Relaxed structures from a DFT study of S on W's site in free-standing monolayer WS2 (2H) under 2% biaxial compression

They can include metastable forms and reference structures, such as a clean host or a free molecule. Learned potentials proposed many of the starting structures, and made any amorphous part.

A slab (S73W35, charge -1, net moment 1 μB), relaxed in rev-vdW-DF2:
108
Lattice="18.6587 0 0 -9.3293 16.1589 0 0 0 19" pbc="T T F"
S 3.103 1.792 7.905
S 6.221 1.796 7.902
S 9.33 1.795 7.902
S 12.437 1.794 7.902
S 15.544 1.783 7.911
S -0.03 1.863 7.891
S -1.557 4.519 7.887
S 1.56 4.519 7.894
S 4.666 4.489 7.903
S 7.776 4.49 7.902
S 10.886 4.489 7.902
S 13.995 4.489 7.903
S -3.111 7.187 7.9
S -0.001 7.193 7.9
S 3.111 7.19 7.901
S 6.22 7.183 7.902
S 9.331 7.183 7.902
S 12.44 7.182 7.901
S -4.661 9.871 7.9
S -1.554 9.875 7.899
S 1.552 9.876 7.899
S 4.659 9.874 7.899
S 7.772 9.873 7.901
S 10.886 9.875 7.902
S -6.195 12.552 7.886
S -3.1 12.561 7.9
S 0 12.564 7.899
S 3.1 12.562 7.898
S 6.205 12.558 7.902
S 9.316 12.569 7.909
S -7.733 15.203 7.892
S 7.743 15.243 7.914
S -4.636 15.25 7.893
S -1.547 15.258 7.9
S 1.551 15.256 7.899
S 4.648 15.253 7.902
S 0.599 0.346 9.501
W 4.668 2.695 9.5
W 7.776 2.694 9.499
W 10.884 2.694 9.499
W 13.991 2.69 9.5
W 17.062 2.747 9.501
W 1.548 2.756 9.501
W -3.106 5.399 9.5
W 0.002 5.402 9.5
W 3.114 5.399 9.5
W 6.221 5.387 9.5
W 9.331 5.387 9.499
W 12.441 5.388 9.5
W -4.664 8.08 9.499
W -1.557 8.085 9.5
W 1.554 8.086 9.5
W 4.664 8.082 9.5
W 7.775 8.079 9.499
W 10.886 8.08 9.499
W -6.207 10.77 9.499
W -3.106 10.768 9.499
W -0.002 10.772 9.499
W 3.103 10.77 9.499
W 6.208 10.765 9.499
W 9.326 10.771 9.499
W 10.909 13.402 9.5
W -4.65 13.459 9.499
W -1.55 13.462 9.499
W 1.549 13.461 9.499
W 4.648 13.456 9.499
W 7.755 13.471 9.499
W -6.168 16.121 9.5
W 6.214 16.138 9.5
W -3.097 16.157 9.499
W 0.002 16.157 9.499
W 3.097 16.153 9.5
S 3.104 1.792 11.096
S 6.221 1.796 11.097
S 9.33 1.795 11.097
S 12.436 1.794 11.098
S 15.543 1.783 11.09
S -0.029 1.863 11.111
S -1.557 4.519 11.114
S 1.56 4.52 11.107
S 4.667 4.489 11.097
S 7.777 4.49 11.097
S 10.886 4.489 11.097
S 13.995 4.489 11.097
S -3.112 7.188 11.099
S -0.001 7.194 11.1
S 3.111 7.191 11.099
S 6.22 7.183 11.097
S 9.331 7.183 11.097
S 12.44 7.182 11.098
S -4.661 9.871 11.099
S -1.554 9.876 11.1
S 1.552 9.877 11.1
S 4.659 9.874 11.1
S 7.772 9.873 11.097
S 10.885 9.875 11.096
S -6.195 12.551 11.113
S -3.1 12.561 11.099
S 0 12.565 11.1
S 3.1 12.562 11.101
S 6.205 12.558 11.096
S 9.316 12.569 11.089
S -7.732 15.202 11.109
S -4.635 15.25 11.106
S 7.744 15.243 11.083
S -1.547 15.258 11.098
S 1.551 15.256 11.1
S 4.648 15.253 11.097

A slab (S73W35, charge -2), relaxed in rev-vdW-DF2:
108
Lattice="18.6587 0 0 -9.3293 16.1589 0 0 0 19" pbc="T T F"
S -0.038 1.844 7.89
S 3.093 1.785 7.906
S 6.216 1.793 7.904
S 9.329 1.794 7.903
S 12.44 1.794 7.903
S 15.544 1.781 7.913
S -1.557 4.518 7.873
S 1.554 4.513 7.894
S 4.661 4.486 7.904
S 7.775 4.488 7.903
S 10.887 4.489 7.904
S 13.997 4.49 7.902
S -3.11 7.186 7.902
S -0.002 7.191 7.901
S 3.109 7.189 7.902
S 6.218 7.182 7.903
S 9.331 7.184 7.904
S 12.441 7.183 7.901
S -4.661 9.872 7.902
S -1.553 9.876 7.898
S 1.553 9.877 7.9
S 4.662 9.878 7.901
S 7.774 9.876 7.903
S 10.887 9.877 7.902
S -6.195 12.551 7.873
S -3.103 12.561 7.901
S 0.001 12.565 7.9
S 3.1 12.562 7.896
S 6.213 12.571 7.906
S 9.315 12.57 7.913
S -7.751 15.203 7.89
S -4.644 15.247 7.894
S 7.742 15.242 7.882
S -1.549 15.256 7.902
S 1.556 15.257 7.901
S 4.664 15.254 7.906
S 0.57 0.327 9.502
W 1.536 2.748 9.5
W 4.661 2.69 9.5
W 7.773 2.691 9.5
W 10.884 2.693 9.5
W 13.994 2.693 9.5
W -1.595 2.762 9.5
W -3.098 5.395 9.5
W -0.007 5.397 9.5
W 3.109 5.396 9.5
W 6.218 5.385 9.5
W 9.331 5.387 9.5
W 12.443 5.389 9.5
W -4.663 8.08 9.5
W -1.556 8.086 9.5
W 1.552 8.085 9.5
W 4.663 8.082 9.5
W 7.774 8.079 9.5
W 10.889 8.081 9.5
W -6.205 10.779 9.5
W -3.104 10.768 9.5
W -0.001 10.772 9.5
W 3.103 10.771 9.5
W 6.21 10.772 9.5
W 9.329 10.772 9.5
W -7.735 13.395 9.5
W -4.658 13.454 9.5
W -1.551 13.46 9.5
W 1.551 13.46 9.5
W 4.649 13.456 9.5
W 7.768 13.473 9.5
W -6.181 16.114 9.5
W 6.224 16.149 9.5
W -3.102 16.153 9.5
W 0.002 16.156 9.5
W 3.105 16.151 9.5
S -0.038 1.843 11.109
S 3.093 1.786 11.093
S 6.216 1.793 11.096
S 9.329 1.794 11.097
S 12.44 1.794 11.097
S 15.544 1.781 11.087
S -1.556 4.518 11.127
S 1.554 4.513 11.105
S 4.661 4.486 11.096
S 7.775 4.488 11.096
S 10.887 4.489 11.096
S 13.997 4.49 11.097
S -3.11 7.186 11.098
S -0.002 7.191 11.099
S 3.109 7.189 11.098
S 6.218 7.182 11.097
S 9.331 7.184 11.096
S 12.441 7.183 11.098
S -4.66 9.872 11.098
S -1.553 9.876 11.101
S 1.553 9.877 11.1
S 4.662 9.878 11.099
S 7.774 9.875 11.097
S 10.887 9.877 11.097
S -6.195 12.551 11.127
S -3.103 12.561 11.099
S 0.001 12.565 11.1
S 3.1 12.562 11.104
S 6.213 12.571 11.094
S 9.315 12.57 11.087
S -7.752 15.203 11.109
S -4.644 15.248 11.105
S 7.742 15.242 11.118
S -1.548 15.256 11.098
S 1.556 15.257 11.099
S 4.664 15.254 11.094
